Computed properties of Cs3K2LiO2Te (Pmm2)

This crystal was built from K5LiO2Te (P4/mmm; itself a randomly generated crystal) by replacing 60% of the K by Cs in an ordered pattern.

r2SCAN: meta-GGA DFT (VASP), gave the structure
PBE0@PBE: hybrid DFT (GPAW), at the r2SCAN geometry
PBEsol: plane-wave DFT (Quantum ESPRESSO), relaxed for itself

Computing times, on virtual CPUs of a shared AMD EPYC server
Method | k-points | One run
r2SCAN (VASP) | 5×5×3 | not given
PBEsol (Quantum ESPRESSO) | 5×5×3 | 2.9 min on 8 CPUs
PBE0@PBE (GPAW) | 3×3×2 | not given
One run is the wall time to compute the 9-atom cell from scratch, at fixed geometry with those k-points, plus any analysis of its bands, orbitals and charges, which differs between methods.

Spin-orbit coupling is left out of the properties listed below, though the crystal holds Te.

Method | Band gap (eV) | Formation energy (eV/atom) | Volume per atom (Å³) | Harmonic-mean electron mass (m_e)
r2SCAN | 1.07 | −1.273 | 34.62 | 0.411
PBE0@PBE | 2.87 | n/a | n/a | n/a
PBEsol | 0.82 | −1.141 | 33.13 | 0.357

In r2SCAN the gap is direct; the valence edge is mainly O p. mBJ in the program VASP has no result, as it failed a test of convergence.

At 0 K, the machine-learned potential MACE-MPA-0 finds no imaginary vibration in a supercell of 36 atoms. Its r2SCAN energy of mixing from K5LiO2Te and Cs5LiO2Te in the P4/mmm structure is +29 meV/atom.

The crystal is orthorhombic (Pmm2). Its primitive cell in extended XYZ format, in Å:
9
Lattice="3.8707 0 3.8707 4.122 0 -4.122 0 9.7645 0" pbc="T T T"
Li 3.996 9.531 -0.126
O 3.996 1.531 -0.126
O 3.996 7.743 -0.126
Cs 2.061 2.416 -2.061
Cs 1.935 2.298 1.935
Cs 1.935 7.732 1.935
K 3.996 5.164 -0.126
K 2.061 7.348 -2.061
Te 0 5.059 0

Cs has 2 O at 2.88 to 3.01 and 2 Te at 3.83 to 3.93 Å.